Relaxed surfaces of Co2FeGe (Fm-3m)

Miller indices refer to the conventional cell with roughly a = 5.7 Å. A slab's termination, or an adsorbate's site, needn't be the most stable one. Unless it was free, the lattice is the bulk crystal's, which may come from another functional.

A (110) slab (10 Co, 5 Fe and 5 Ge atoms, net moment 27.1 μB), relaxed in RPBE:
20
Lattice="4.0968 0 0 0 5.7937 0 0 0 22.3336" pbc="T T F"
Ge 0 2.897 6.936
Fe 0 0 7.102
Co 2.048 1.488 7.204
Co 2.048 4.306 7.204
Ge 2.048 0 9.112
Co 0 1.452 9.135
Fe 2.048 2.897 9.135
Co 0 4.342 9.135
Fe 0 0 11.167
Co 2.048 1.427 11.167
Ge 0 2.897 11.167
Co 2.048 4.366 11.167
Ge 2.048 0 13.222
Co 0 1.452 13.199
Fe 2.048 2.897 13.199
Co 0 4.342 13.199
Co 2.048 1.488 15.129
Co 2.048 4.306 15.129
Fe 0 0 15.231
Ge 0 2.897 15.398

A (110) slab with H added as an adsorbate (20 Co, 10 Fe, 10 Ge and 1 H atoms, net moment 54.1 μB), relaxed in RPBE with the first 24 atoms held:
41
Lattice="4.0968 5.7937 0 -4.0968 5.7937 0 0 0 22.3336" pbc="T T F"
Ge 0 2.897 5.686
Ge 0 8.691 5.686
Fe 0 0 5.852
Fe 0 5.794 5.852
Co -2.048 4.306 5.954
Co 2.048 4.306 5.954
Co -2.048 7.282 5.954
Co 2.048 7.282 5.954
Co 0 1.452 7.885
Fe -2.048 2.897 7.885
Fe 2.048 2.897 7.885
Co 0 4.342 7.885
Ge -2.048 5.794 7.862
Ge 2.048 5.794 7.862
Co 0 7.246 7.885
Co 0 10.135 7.885
Fe 0 0 9.917
Ge 0 2.897 9.917
Co -2.048 4.366 9.917
Co 2.048 4.366 9.917
Fe 0 5.794 9.917
Co -2.048 7.221 9.917
Co 2.048 7.221 9.917
Ge 0 8.691 9.917
Fe -2.048 2.902 11.95
Ge -2.048 5.794 11.936
Co 0 1.449 11.953
Co 0 4.345 11.953
Ge 2.048 5.794 11.97
Co 0 7.242 11.953
Fe -2.048 8.685 11.95
Co 0 10.139 11.953
Co -2.048 4.342 13.884
Co 2.048 4.311 13.875
Co -2.048 7.245 13.884
Co 2.048 7.276 13.875
Fe 0.01 5.794 14.024
Fe 4.087 5.794 14.024
Ge 0 2.897 14.136
Ge 0 8.691 14.136
H -2.048 5.793 14.844

A (110) slab with H added as an adsorbate (20 Co, 10 Fe, 10 Ge and 1 H atoms, net moment 54 μB), relaxed in RPBE with the first 24 atoms held:
41
Lattice="4.0968 5.7937 0 -4.0968 5.7937 0 0 0 22.3336" pbc="T T F"
Ge 0 2.897 5.686
Ge 0 8.691 5.686
Fe 0 0 5.852
Fe 0 5.794 5.852
Co -2.048 4.306 5.954
Co 2.048 4.306 5.954
Co -2.048 7.282 5.954
Co 2.048 7.282 5.954
Co 0 1.452 7.885
Fe -2.048 2.897 7.885
Fe 2.048 2.897 7.885
Co 0 4.342 7.885
Ge -2.048 5.794 7.862
Ge 2.048 5.794 7.862
Co 0 7.246 7.885
Co 0 10.135 7.885
Fe 0 0 9.917
Ge 0 2.897 9.917
Co -2.048 4.366 9.917
Co 2.048 4.366 9.917
Fe 0 5.794 9.917
Co -2.048 7.221 9.917
Co 2.048 7.221 9.917
Ge 0 8.691 9.917
Co -0.005 1.451 11.949
Ge -2.049 5.794 11.936
Co -0.005 10.137 11.949
Fe -2.05 2.91 11.955
Co -0.001 4.344 11.95
Ge 2.052 5.794 11.971
Co -0.001 7.244 11.95
Fe -2.05 8.677 11.955
Co 2.045 4.304 13.874
Co -2.054 4.358 13.891
Co -2.054 7.23 13.891
Co 2.045 7.284 13.874
Fe 0.031 5.794 14.007
Fe 4.078 5.794 14.024
Ge -0.006 2.902 14.128
Ge -0.006 8.686 14.128
H -2.383 5.793 14.844

A (110) slab (20 Co, 10 Fe and 10 Ge atoms, net moment 54.3 μB), relaxed in RPBE with the first 24 atoms held:
40
Lattice="4.0968 5.7937 0 -4.0968 5.7937 0 0 0 22.3336" pbc="T T F"
Ge 0 2.897 5.686
Ge 0 8.691 5.686
Fe 0 0 5.852
Fe 0 5.794 5.852
Co -2.048 4.306 5.954
Co 2.048 4.306 5.954
Co -2.048 7.282 5.954
Co 2.048 7.282 5.954
Co 0 1.452 7.885
Fe -2.048 2.897 7.885
Fe 2.048 2.897 7.885
Co 0 4.342 7.885
Ge -2.048 5.794 7.862
Ge 2.048 5.794 7.862
Co 0 7.246 7.885
Co 0 10.135 7.885
Fe 0 0 9.917
Ge 0 2.897 9.917
Co -2.048 4.366 9.917
Co 2.048 4.366 9.917
Fe 0 5.794 9.917
Co -2.048 7.221 9.917
Co 2.048 7.221 9.917
Ge 0 8.691 9.917
Co 0 1.452 11.947
Fe -2.048 2.897 11.946
Fe 2.049 2.897 11.946
Co 0.001 4.342 11.947
Co 0.001 7.246 11.947
Co 0 10.135 11.947
Ge -2.048 5.794 11.97
Ge 2.048 5.794 11.97
Co -2.048 4.308 13.877
Co 2.048 4.306 13.878
Co -2.048 7.28 13.877
Co 2.048 7.282 13.878
Fe 0.001 0 13.977
Fe 0.002 5.794 13.977
Ge 0.001 2.896 14.142
Ge 0.001 8.691 14.142
